Relaxed structures from a DFT study of these cases:
- a 2-atom Re cluster on bare α-Al2O3(0001)
- a single Re adatom on bare α-Al2O3(0001)
- a 3-atom Re cluster on bare α-Al2O3(0001)
- a 4-atom Re cluster on bare α-Al2O3(0001)
- a 5-atom Re cluster on bare α-Al2O3(0001)
- a 6-atom Re cluster on bare α-Al2O3(0001)

They can include metastable forms and reference structures, such as a clean host or a free molecule. Learned potentials proposed many of the starting structures, and made any amorphous part.

A slab (Al56O84Re, net moment 5 μB), relaxed in r2SCAN+rVV10 with the first 35 atoms held:
141
Lattice="12.5758 0 0 -6.2879 10.891 0 0 0 25.3" pbc="T T F"
Al 0.001 0 2
Al 8.085 1.556 2
Al 3.594 3.112 2
Al -0.897 4.668 2
Al 7.187 6.224 2
Al 2.696 7.78 2
Al -1.796 9.336 2
O 11.002 0.59 2.137
O 1.299 1.069 2.137
O 3.871 1.453 2.137
O 6.511 2.146 2.137
O 9.383 2.625 2.137
O -0.621 3.009 2.137
O 2.019 3.702 2.137
O 4.892 4.181 2.137
O 7.464 4.565 2.137
O -2.472 5.258 2.137
O 0.401 5.737 2.137
O 2.972 6.121 2.137
O 5.612 6.814 2.137
O -4.091 7.293 2.137
O -1.519 7.677 2.137
O 1.121 8.369 2.137
O 3.994 8.848 2.137
O 6.565 9.233 2.137
O -3.37 9.925 2.137
O -0.498 10.404 2.137
O 2.074 10.789 2.137
Al 5.39 1.038 3.002
Al 0.899 2.593 3.002
Al 8.984 4.149 3.002
Al 4.492 5.705 3.002
Al 0.001 7.261 3.002
Al -4.49 8.817 3.002
Al 3.594 10.373 3.002
Al 2.695 0.517 3.279
Al 10.779 2.075 3.281
Al 6.291 3.632 3.283
Al 1.798 5.189 3.282
Al -2.696 6.743 3.282
Al 5.392 8.297 3.283
Al 0.9 9.853 3.281
O 4.284 0.066 4.279
O 6.792 0.561 4.285
O 9.594 0.932 4.279
O -0.214 1.619 4.276
O 2.304 2.12 4.284
O 5.103 2.489 4.285
O 7.869 3.169 4.282
O 10.387 3.671 4.282
O 0.612 4.045 4.284
O 3.375 4.73 4.285
O 5.891 5.227 4.284
O 8.696 5.593 4.275
O -1.111 6.288 4.279
O 1.402 6.787 4.282
O 4.203 7.155 4.283
O 6.969 7.84 4.279
O -3.091 8.338 4.275
O -0.286 8.72 4.284
O 2.48 9.397 4.282
O 4.989 9.895 4.274
O -4.778 10.271 4.275
Al 8.092 1.554 5.178
Al 3.598 3.119 5.176
Al -0.901 4.674 5.177
Al 7.192 6.222 5.18
Al 2.697 7.781 5.18
Al -1.803 9.333 5.166
Al 6.284 10.883 5.159
Al 5.4 1.037 5.572
Al 0.892 2.599 5.568
Al 8.981 4.15 5.585
Al 4.497 5.711 5.589
Al 0.001 7.264 5.585
Al -4.498 8.805 5.609
Al 3.594 10.367 5.586
O 8.297 7.173 6.45
O -3.176 9.826 6.438
O 8.372 0.103 6.476
O 11.175 0.479 6.47
O 1.113 0.982 6.455
O 3.886 1.65 6.486
O 6.678 2.029 6.488
O 9.199 2.527 6.477
O -0.604 3.213 6.483
O 2.186 3.571 6.501
O 4.7 4.082 6.478
O 7.473 4.765 6.478
O -2.297 5.144 6.475
O 0.217 5.643 6.474
O 2.982 6.326 6.482
O 5.788 6.704 6.485
O -1.509 7.89 6.464
O 1.294 8.26 6.48
O 3.813 8.753 6.484
O 6.562 9.453 6.455
O -0.693 10.335 6.514
Al 2.68 0.501 7.367
Al 10.781 2.07 7.473
Al 6.296 3.641 7.478
Al 1.795 5.197 7.481
Al -2.714 6.752 7.472
Al 5.42 8.299 7.496
Al 0.902 9.848 7.484
Al -1.823 9.308 7.75
Al 6.283 10.871 7.731
Al 8.095 1.553 7.759
Al 3.594 3.112 7.766
Al -0.906 4.679 7.756
Al 7.197 6.249 7.767
Al 2.706 7.782 7.761
O -4.741 10.437 8.543
O 6.981 0.44 8.629
O 9.614 1.135 8.622
O -0.386 1.507 8.609
O 2.466 1.967 8.636
O 5.11 2.689 8.621
O 7.688 3.075 8.624
O -2.015 3.556 8.619
O 0.619 4.266 8.622
O 3.195 4.633 8.63
O 6.07 5.12 8.621
O 8.708 5.801 8.627
O -1.301 6.201 8.617
O 1.574 6.68 8.624
O 4.223 7.364 8.63
O 6.822 7.774 8.626
O -2.96 8.223 8.568
O -0.293 8.922 8.624
O 2.299 9.302 8.629
O 5.176 9.786 8.631
Al 5.408 1.03 8.687
Al 0.889 2.606 8.702
O -2.221 10.856 8.668
Al 8.985 4.144 8.777
Al 4.496 5.705 8.781
Al -0.003 7.266 8.783
Al 3.599 10.368 8.785
Al -4.474 8.784 9.19
Re -3.748 10.852 10.572

A slab (Al56O84Re, net moment 5 μB), relaxed in r2SCAN+rVV10 with the first 35 atoms held:
141
Lattice="12.5758 0 0 -6.2879 10.891 0 0 0 25.3" pbc="T T F"
Al 0.001 0 2
Al 8.085 1.556 2
Al 3.594 3.112 2
Al -0.897 4.668 2
Al 7.187 6.224 2
Al 2.696 7.78 2
Al -1.796 9.336 2
O 11.002 0.59 2.137
O 1.299 1.069 2.137
O 3.871 1.453 2.137
O 6.511 2.146 2.137
O 9.383 2.625 2.137
O -0.621 3.009 2.137
O 2.019 3.702 2.137
O 4.892 4.181 2.137
O 7.464 4.565 2.137
O -2.472 5.258 2.137
O 0.401 5.737 2.137
O 2.972 6.121 2.137
O 5.612 6.814 2.137
O -4.091 7.293 2.137
O -1.519 7.677 2.137
O 1.121 8.369 2.137
O 3.994 8.848 2.137
O 6.565 9.233 2.137
O -3.37 9.925 2.137
O -0.498 10.404 2.137
O 2.074 10.789 2.137
Al 5.39 1.038 3.002
Al 0.899 2.593 3.002
Al 8.984 4.149 3.002
Al 4.492 5.705 3.002
Al 0.001 7.261 3.002
Al -4.49 8.817 3.002
Al 3.594 10.373 3.002
Al 2.695 0.519 3.284
Al 10.784 2.079 3.285
Al 6.289 3.634 3.284
Al 1.794 5.185 3.284
Al -2.692 6.741 3.286
Al 5.393 8.296 3.284
Al 0.895 9.853 3.281
O 4.28 0.064 4.275
O 6.805 0.564 4.291
O 9.591 0.933 4.286
O -0.221 1.605 4.291
O 2.301 2.114 4.282
O 5.106 2.49 4.285
O 7.865 3.179 4.282
O 10.383 3.671 4.283
O 0.609 4.034 4.275
O 3.381 4.735 4.28
O 5.892 5.236 4.283
O 8.695 5.601 4.284
O -1.116 6.283 4.279
O 1.398 6.777 4.271
O 4.203 7.176 4.294
O 6.971 7.842 4.281
O -3.094 8.34 4.274
O -0.285 8.715 4.274
O 2.49 9.398 4.281
O 4.996 9.898 4.288
O -4.775 10.267 4.278
Al 8.088 1.58 5.184
Al 3.59 3.118 5.176
Al -0.894 4.663 5.183
Al 7.19 6.228 5.182
Al 2.671 7.767 5.169
Al -1.798 9.329 5.162
Al -6.269 10.879 5.19
Al 3.601 10.376 5.525
Al 5.387 1.042 5.576
Al 0.893 2.592 5.591
Al 8.99 4.161 5.594
Al 4.497 5.713 5.591
Al -0.012 7.246 5.613
Al -4.484 8.809 5.592
O 0.214 5.614 6.449
O 1.315 8.262 6.431
O 8.406 0.072 6.515
O 11.136 0.453 6.52
O 1.107 0.967 6.48
O 3.885 1.659 6.479
O 6.689 2.013 6.499
O 9.189 2.533 6.473
O -0.616 3.208 6.481
O 2.195 3.59 6.474
O 4.711 4.088 6.474
O 7.472 4.772 6.482
O -2.294 5.15 6.488
O 2.987 6.347 6.464
O 5.788 6.712 6.484
O 8.307 7.195 6.485
O -1.525 7.895 6.454
O 6.586 9.438 6.475
O -3.192 9.817 6.47
O -0.679 10.313 6.453
O 3.799 8.837 6.567
Al 0.873 9.822 7.385
Al 2.702 0.513 7.473
Al 10.782 2.095 7.502
Al 6.289 3.64 7.482
Al 1.777 5.194 7.474
Al -2.66 6.744 7.501
Al 5.413 8.292 7.514
Al -1.799 9.315 7.736
Al 8.088 1.562 7.788
Al 3.59 3.121 7.753
Al -0.886 4.698 7.774
Al 7.203 6.223 7.762
Al 2.661 7.744 7.769
Al -6.267 10.883 7.788
Al 3.614 10.352 8.296
O -0.254 8.878 8.542
O 6.953 0.415 8.637
O 9.61 1.121 8.594
O -0.387 1.526 8.623
O 2.481 2 8.619
O 5.113 2.705 8.621
O 7.687 3.085 8.639
O -2.012 3.573 8.633
O 0.626 4.244 8.629
O 3.193 4.643 8.615
O 6.068 5.122 8.626
O 8.718 5.808 8.634
O -1.257 6.223 8.631
O 1.525 6.659 8.571
O 4.201 7.356 8.623
O 6.803 7.739 8.643
O -2.906 8.23 8.634
O 2.269 9.305 8.642
O 5.184 9.772 8.616
O -4.745 10.468 8.633
O -2.18 10.844 8.61
Al 5.38 1.047 8.748
Al 0.907 2.591 8.794
Al 8.989 4.152 8.805
Al 4.492 5.704 8.799
Al -4.479 8.811 8.812
Al 0.019 7.236 9.211
Re 0.86 9.277 10.57

A slab (Al56O84Re, net moment 5 μB), relaxed in PBEsol with the first 35 atoms held:
141
Lattice="12.5758 0 0 -6.2879 10.891 0 0 0 25.3" pbc="T T F"
Al 0.001 0 2
Al 8.085 1.556 2
Al 3.594 3.112 2
Al -0.897 4.668 2
Al 7.187 6.224 2
Al 2.696 7.78 2
Al -1.796 9.336 2
O 11.002 0.59 2.137
O 1.299 1.069 2.137
O 3.871 1.453 2.137
O 6.511 2.146 2.137
O 9.383 2.625 2.137
O -0.621 3.009 2.137
O 2.019 3.702 2.137
O 4.892 4.181 2.137
O 7.464 4.565 2.137
O -2.472 5.258 2.137
O 0.401 5.737 2.137
O 2.972 6.121 2.137
O 5.612 6.814 2.137
O -4.091 7.293 2.137
O -1.519 7.677 2.137
O 1.121 8.369 2.137
O 3.994 8.848 2.137
O 6.565 9.233 2.137
O -3.37 9.925 2.137
O -0.498 10.404 2.137
O 2.074 10.789 2.137
Al 5.39 1.038 3.002
Al 0.899 2.593 3.002
Al 8.984 4.149 3.002
Al 4.492 5.705 3.002
Al 0.001 7.261 3.002
Al -4.49 8.817 3.002
Al 3.594 10.373 3.002
Al 2.695 0.517 3.293
Al 10.779 2.075 3.294
Al 6.291 3.633 3.296
Al 1.798 5.189 3.295
Al -2.696 6.743 3.295
Al 5.392 8.297 3.296
Al 0.9 9.853 3.295
O 4.283 0.069 4.288
O 6.792 0.558 4.295
O 9.596 0.933 4.289
O -0.216 1.621 4.286
O 2.305 2.119 4.295
O 5.105 2.491 4.295
O 7.868 3.17 4.292
O 10.387 3.668 4.293
O 0.614 4.046 4.295
O 3.373 4.732 4.296
O 5.891 5.226 4.295
O 8.698 5.593 4.284
O -1.112 6.289 4.289
O 1.402 6.785 4.293
O 4.205 7.156 4.294
O 6.968 7.842 4.288
O -3.091 8.336 4.284
O -0.283 8.721 4.295
O 2.478 9.398 4.292
O 4.987 9.893 4.282
O -4.775 10.271 4.285
Al 8.092 1.553 5.192
Al 3.598 3.12 5.19
Al -0.901 4.673 5.191
Al 7.193 6.222 5.193
Al 2.697 7.781 5.194
Al -1.803 9.333 5.179
Al 6.283 10.882 5.171
Al 5.4 1.038 5.585
Al 0.892 2.599 5.582
Al 8.981 4.149 5.599
Al 4.498 5.712 5.604
Al 0.002 7.263 5.599
Al -4.497 8.805 5.626
Al 3.593 10.367 5.6
O 8.373 0.102 6.497
O 11.173 0.48 6.489
O 1.113 0.984 6.475
O 3.889 1.65 6.508
O 6.676 2.028 6.51
O 9.199 2.529 6.497
O -0.602 3.212 6.504
O 2.184 3.569 6.525
O 4.701 4.084 6.499
O 7.475 4.764 6.5
O -2.298 5.143 6.496
O 0.218 5.644 6.495
O 2.984 6.325 6.503
O 5.787 6.704 6.508
O 8.299 7.171 6.467
O -1.508 7.888 6.485
O 1.293 8.259 6.501
O 3.813 8.755 6.506
O 6.559 9.453 6.471
O -3.174 9.827 6.454
O -0.693 10.339 6.538
Al 2.681 0.499 7.393
Al 10.781 2.069 7.5
Al 6.296 3.642 7.506
Al 1.796 5.196 7.51
Al -2.715 6.752 7.499
Al 5.424 8.301 7.525
Al 0.901 9.848 7.512
Al 8.094 1.552 7.786
Al 3.596 3.111 7.794
Al -0.904 4.678 7.783
Al 7.199 6.253 7.795
Al 2.708 7.782 7.787
Al -1.827 9.307 7.776
Al 6.281 10.87 7.754
O -0.394 1.502 8.642
O -2.957 8.218 8.603
O -4.741 10.44 8.568
O 6.989 0.434 8.665
Al 5.409 1.03 8.67
O 9.615 1.144 8.657
O 2.474 1.957 8.673
Al 0.889 2.603 8.693
O 5.113 2.698 8.656
O 7.679 3.071 8.659
O -2.006 3.549 8.654
O 0.621 4.272 8.658
O 3.187 4.629 8.665
O 6.08 5.116 8.657
O 8.711 5.81 8.664
O -1.31 6.197 8.652
O 1.582 6.674 8.66
O 4.226 7.374 8.666
O 6.82 7.775 8.664
O -0.294 8.932 8.657
O 2.289 9.297 8.666
O 5.184 9.781 8.667
O -2.23 10.854 8.702
Al 8.985 4.144 8.768
Al 4.497 5.706 8.773
Al -0.002 7.266 8.775
Al 3.598 10.367 8.777
Al -4.47 8.786 9.243
Re -3.752 10.858 10.583

A slab (Al56O84Re, net moment 5 μB), relaxed in rev-vdW-DF2 with the first 35 atoms held:
141
Lattice="12.5758 0 0 -6.2879 10.891 0 0 0 25.3" pbc="T T F"
Al 0.001 0 2
Al 8.085 1.556 2
Al 3.594 3.112 2
Al -0.897 4.668 2
Al 7.187 6.224 2
Al 2.696 7.78 2
Al -1.796 9.336 2
O 11.002 0.59 2.137
O 1.299 1.069 2.137
O 3.871 1.453 2.137
O 6.511 2.146 2.137
O 9.383 2.625 2.137
O -0.621 3.009 2.137
O 2.019 3.702 2.137
O 4.892 4.181 2.137
O 7.464 4.565 2.137
O -2.472 5.258 2.137
O 0.401 5.737 2.137
O 2.972 6.121 2.137
O 5.612 6.814 2.137
O -4.091 7.293 2.137
O -1.519 7.677 2.137
O 1.121 8.369 2.137
O 3.994 8.848 2.137
O 6.565 9.233 2.137
O -3.37 9.925 2.137
O -0.498 10.404 2.137
O 2.074 10.789 2.137
Al 5.39 1.038 3.002
Al 0.899 2.593 3.002
Al 8.984 4.149 3.002
Al 4.492 5.705 3.002
Al 0.001 7.261 3.002
Al -4.49 8.817 3.002
Al 3.594 10.373 3.002
Al 2.695 0.517 3.3
Al 10.779 2.075 3.301
Al 6.291 3.632 3.304
Al 1.798 5.189 3.303
Al -2.696 6.743 3.302
Al 5.392 8.297 3.303
Al 0.9 9.853 3.302
O 4.281 0.067 4.299
O 6.792 0.558 4.305
O 9.596 0.934 4.299
O -0.217 1.62 4.296
O 2.305 2.118 4.304
O 5.105 2.491 4.304
O 7.867 3.17 4.301
O 10.387 3.668 4.301
O 0.614 4.047 4.303
O 3.373 4.731 4.304
O 5.892 5.225 4.303
O 8.697 5.595 4.295
O -1.113 6.289 4.298
O 1.403 6.785 4.301
O 4.205 7.157 4.303
O 6.967 7.841 4.298
O -3.09 8.336 4.294
O -0.283 8.721 4.304
O 2.478 9.397 4.301
O 4.99 9.892 4.293
O -4.776 10.272 4.294
Al 8.092 1.554 5.202
Al 3.598 3.119 5.2
Al -0.901 4.674 5.201
Al 7.191 6.222 5.204
Al 2.697 7.781 5.205
Al -1.802 9.332 5.191
Al 6.284 10.883 5.184
Al 5.401 1.037 5.606
Al 0.892 2.6 5.602
Al 8.981 4.15 5.618
Al 4.497 5.711 5.622
Al 0.002 7.264 5.618
Al -4.498 8.805 5.64
Al 3.594 10.367 5.619
O 8.369 0.101 6.514
O 11.175 0.482 6.508
O 1.115 0.98 6.493
O 3.884 1.65 6.525
O 6.679 2.033 6.525
O 9.202 2.526 6.514
O -0.608 3.212 6.521
O 2.187 3.575 6.539
O 4.703 4.081 6.516
O 7.471 4.765 6.517
O -2.297 5.148 6.513
O 0.22 5.641 6.512
O 2.979 6.324 6.521
O 5.788 6.706 6.524
O 8.3 7.173 6.488
O -1.511 7.888 6.503
O 1.295 8.263 6.518
O 3.817 8.751 6.523
O 6.56 9.45 6.494
O -3.178 9.827 6.477
O -0.691 10.332 6.553
Al 2.68 0.502 7.412
Al 10.781 2.07 7.515
Al 6.296 3.641 7.52
Al 1.795 5.197 7.525
Al -2.713 6.751 7.516
Al 5.42 8.299 7.541
Al 0.901 9.848 7.526
Al 8.095 1.553 7.804
Al 3.595 3.112 7.812
Al -0.905 4.678 7.802
Al 7.197 6.25 7.815
Al 2.706 7.782 7.806
Al -1.824 9.308 7.796
Al 6.283 10.872 7.777
O -2.957 8.221 8.629
O -4.74 10.436 8.601
O 6.987 0.437 8.693
O 9.613 1.14 8.684
O -0.391 1.504 8.672
O 2.47 1.965 8.7
O 5.111 2.696 8.685
O 7.683 3.072 8.687
O -2.01 3.553 8.682
O 0.619 4.27 8.686
O 3.191 4.63 8.694
O 6.074 5.117 8.684
O 8.709 5.804 8.691
O -1.305 6.198 8.682
O 1.577 6.678 8.687
O 4.222 7.368 8.695
O 6.818 7.772 8.689
O -0.294 8.928 8.687
O 2.295 9.3 8.692
O 5.181 9.784 8.695
O -2.224 10.854 8.732
Al 5.41 1.033 8.785
Al 0.888 2.605 8.799
Al 8.985 4.143 8.862
Al 4.496 5.705 8.868
Al -0.004 7.266 8.869
Al 3.599 10.368 8.87
Al -4.472 8.78 9.269
Re -3.756 10.851 10.647

A slab (Al56O84Re2), relaxed in r2SCAN+rVV10 with the first 35 atoms held:
142
Lattice="12.5758 0 0 -6.2879 10.891 0 0 0 25.3" pbc="T T F"
Al 0.001 0 2
Al 8.085 1.556 2
Al 3.594 3.112 2
Al -0.897 4.668 2
Al 7.187 6.224 2
Al 2.696 7.78 2
Al -1.796 9.336 2
O 11.002 0.59 2.137
O 1.299 1.069 2.137
O 3.871 1.453 2.137
O 6.511 2.146 2.137
O 9.383 2.625 2.137
O -0.621 3.009 2.137
O 2.019 3.702 2.137
O 4.892 4.181 2.137
O 7.464 4.565 2.137
O -2.472 5.258 2.137
O 0.401 5.737 2.137
O 2.972 6.121 2.137
O 5.612 6.814 2.137
O -4.091 7.293 2.137
O -1.519 7.677 2.137
O 1.121 8.369 2.137
O 3.994 8.848 2.137
O 6.565 9.233 2.137
O -3.37 9.925 2.137
O -0.498 10.404 2.137
O 2.074 10.789 2.137
Al 5.39 1.038 3.002
Al 0.899 2.593 3.002
Al 8.984 4.149 3.002
Al 4.492 5.705 3.002
Al 0.001 7.261 3.002
Al -4.49 8.817 3.002
Al 3.594 10.373 3.002
Al 2.696 0.521 3.282
Al 10.785 2.08 3.285
Al 6.288 3.632 3.286
Al 1.794 5.182 3.284
Al -2.692 6.74 3.285
Al 5.395 8.295 3.283
Al 0.893 9.856 3.274
O 4.274 0.068 4.261
O 6.808 0.567 4.28
O 9.593 0.935 4.281
O -0.225 1.605 4.295
O 2.292 2.119 4.277
O 5.106 2.495 4.285
O 7.869 3.186 4.279
O 10.384 3.674 4.287
O 0.607 4.036 4.277
O 3.381 4.737 4.288
O 5.892 5.237 4.288
O 8.697 5.603 4.29
O -1.116 6.28 4.283
O 1.398 6.77 4.269
O 4.205 7.177 4.301
O 6.971 7.84 4.285
O -3.095 8.337 4.27
O -0.283 8.707 4.262
O 2.495 9.393 4.281
O 4.999 9.898 4.291
O -4.778 10.266 4.277
Al -1.798 9.333 5.135
Al 8.084 1.59 5.176
Al 3.583 3.114 5.185
Al -0.892 4.66 5.192
Al 7.191 6.226 5.19
Al 2.669 7.754 5.162
Al -6.262 10.882 5.195
Al 3.61 10.381 5.507
Al 5.377 1.06 5.601
Al 0.894 2.596 5.594
Al 8.992 4.164 5.599
Al 4.501 5.704 5.599
Al -0.021 7.236 5.607
Al -4.485 8.808 5.589
O 3.859 1.679 6.447
O 1.321 8.255 6.41
O -0.687 10.296 6.383
O 8.405 0.077 6.479
O 11.127 0.447 6.529
O 1.104 0.97 6.485
O 6.71 2.01 6.486
O 9.193 2.539 6.477
O -0.614 3.211 6.49
O 2.187 3.595 6.486
O 4.717 4.084 6.493
O 7.477 4.766 6.499
O -2.288 5.157 6.501
O 0.217 5.619 6.461
O 2.989 6.355 6.476
O 5.788 6.709 6.496
O 8.31 7.198 6.493
O -1.522 7.9 6.451
O 6.589 9.437 6.48
O -3.197 9.82 6.454
O 3.795 8.866 6.601
Al 0.866 9.839 7.24
Al 2.727 0.529 7.473
Al 10.773 2.099 7.508
Al 6.28 3.599 7.512
Al 1.781 5.191 7.492
Al -2.648 6.758 7.51
Al 5.425 8.292 7.531
Al -1.808 9.359 7.694
Al 8.063 1.55 7.783
Al 3.619 3.091 7.773
Al -0.883 4.714 7.79
Al 7.207 6.21 7.77
Al 2.659 7.749 7.783
Al -6.255 10.886 7.798
Al 3.634 10.345 8.227
O -0.225 8.884 8.46
O -2.146 10.883 8.541
O 6.903 0.366 8.591
O 9.592 1.102 8.576
O -0.392 1.529 8.625
O 2.48 1.999 8.632
O 5.13 2.632 8.627
O -2.011 3.578 8.64
O 0.626 4.254 8.644
O 3.201 4.633 8.621
O 6.075 5.107 8.64
O 8.729 5.811 8.643
O 1.522 6.676 8.599
O 4.202 7.356 8.631
O 6.816 7.733 8.65
O -2.879 8.253 8.629
O 2.253 9.335 8.627
O 5.194 9.774 8.626
O -4.731 10.471 8.633
O 7.688 3.062 8.659
O -1.239 6.249 8.651
Al 0.906 2.597 8.763
Al 8.983 4.147 8.785
Al 4.498 5.699 8.786
Al -4.465 8.812 8.784
Al 5.347 1.024 9.246
Al 0.027 7.278 9.249
Re 0.643 9.699 10.178
Re -0.668 10.678 11.581

A slab (Al56O84Re2, net moment 2 μB), relaxed in r2SCAN+rVV10 with the first 35 atoms held:
142
Lattice="12.5758 0 0 -6.2879 10.891 0 0 0 25.3" pbc="T T F"
Al 0.001 0 2
Al 8.085 1.556 2
Al 3.594 3.112 2
Al -0.897 4.668 2
Al 7.187 6.224 2
Al 2.696 7.78 2
Al -1.796 9.336 2
O 11.002 0.59 2.137
O 1.299 1.069 2.137
O 3.871 1.453 2.137
O 6.511 2.146 2.137
O 9.383 2.625 2.137
O -0.621 3.009 2.137
O 2.019 3.702 2.137
O 4.892 4.181 2.137
O 7.464 4.565 2.137
O -2.472 5.258 2.137
O 0.401 5.737 2.137
O 2.972 6.121 2.137
O 5.612 6.814 2.137
O -4.091 7.293 2.137
O -1.519 7.677 2.137
O 1.121 8.369 2.137
O 3.994 8.848 2.137
O 6.565 9.233 2.137
O -3.37 9.925 2.137
O -0.498 10.404 2.137
O 2.074 10.789 2.137
Al 5.39 1.038 3.002
Al 0.899 2.593 3.002
Al 8.984 4.149 3.002
Al 4.492 5.705 3.002
Al 0.001 7.261 3.002
Al -4.49 8.817 3.002
Al 3.594 10.373 3.002
Al 2.694 0.52 3.287
Al 10.776 2.07 3.286
Al 6.29 3.628 3.286
Al 1.801 5.183 3.285
Al -2.7 6.744 3.274
Al 5.39 8.3 3.282
Al 0.904 9.86 3.285
O 4.277 0.075 4.276
O 6.793 0.564 4.287
O 9.591 0.925 4.278
O -0.21 1.625 4.295
O 2.298 2.124 4.293
O 5.103 2.491 4.29
O 7.867 3.168 4.284
O 10.38 3.659 4.272
O 0.61 4.066 4.306
O 3.375 4.726 4.286
O 5.886 5.225 4.268
O 8.7 5.596 4.262
O -1.097 6.279 4.283
O 1.404 6.784 4.293
O 4.202 7.154 4.276
O 6.967 7.849 4.259
O -3.074 8.346 4.275
O -0.285 8.715 4.276
O 2.471 9.386 4.293
O 4.988 9.899 4.28
O -4.777 10.276 4.287
Al 7.182 6.225 5.132
Al 12.564 0.001 5.194
Al 8.092 1.548 5.194
Al 3.597 3.113 5.192
Al -0.928 4.641 5.165
Al 2.719 7.772 5.195
Al -1.795 9.367 5.164
Al 0.019 7.271 5.51
Al 5.4 1.056 5.599
Al 0.908 2.588 5.605
Al 8.958 4.126 5.607
Al 4.493 5.694 5.59
Al -4.502 8.843 5.597
Al 3.592 10.377 5.595
O 7.455 4.789 6.446
O -2.278 5.145 6.42
O 5.78 6.709 6.446
O 8.292 7.191 6.38
O 8.374 0.103 6.49
O 11.173 0.482 6.491
O 1.127 0.965 6.511
O 3.885 1.654 6.501
O 6.695 2.047 6.505
O 9.203 2.511 6.464
O -0.603 3.244 6.484
O 2.19 3.594 6.505
O 4.711 4.083 6.492
O 2.991 6.322 6.482
O -1.47 7.858 6.461
O 1.256 8.231 6.52
O 3.8 8.749 6.483
O 6.558 9.457 6.453
O -3.166 9.8 6.474
O -0.679 10.32 6.47
O 0.194 5.763 6.622
Al -2.732 6.735 7.243
Al 2.693 0.476 7.523
Al 10.77 2.077 7.497
Al 6.329 3.647 7.509
Al 1.83 5.18 7.538
Al 5.409 8.307 7.468
Al 0.906 9.881 7.505
Al 7.157 6.24 7.687
Al 8.106 1.615 7.796
Al 3.612 3.093 7.774
Al -0.938 4.642 7.793
Al 2.721 7.774 7.797
Al -1.787 9.348 7.751
Al -6.248 10.854 7.794
Al 0.029 7.225 8.243
O 8.721 5.812 8.473
O 6.808 7.758 8.54
O -2.925 8.17 8.535
O 6.981 0.472 8.642
O 9.613 1.147 8.647
O -0.384 1.512 8.631
O 2.48 1.984 8.648
O 5.137 2.699 8.647
O 10.505 3.568 8.608
O 0.606 4.245 8.639
O 6.087 5.136 8.623
O -1.364 6.226 8.649
O 1.597 6.664 8.632
O 4.243 7.356 8.631
O -0.274 8.884 8.565
O 2.307 9.311 8.624
O 5.171 9.774 8.634
O 7.752 3.156 8.652
O 3.217 4.616 8.657
O -4.736 10.359 8.657
O -2.178 10.844 8.652
Al 5.4 1.039 8.792
Al 0.907 2.588 8.787
Al 4.507 5.7 8.802
Al 3.602 10.38 8.768
Al 9.014 4.214 9.216
Al -4.487 8.707 9.169
Re -2.922 6.694 10.211
Re -3.064 6.877 12.359
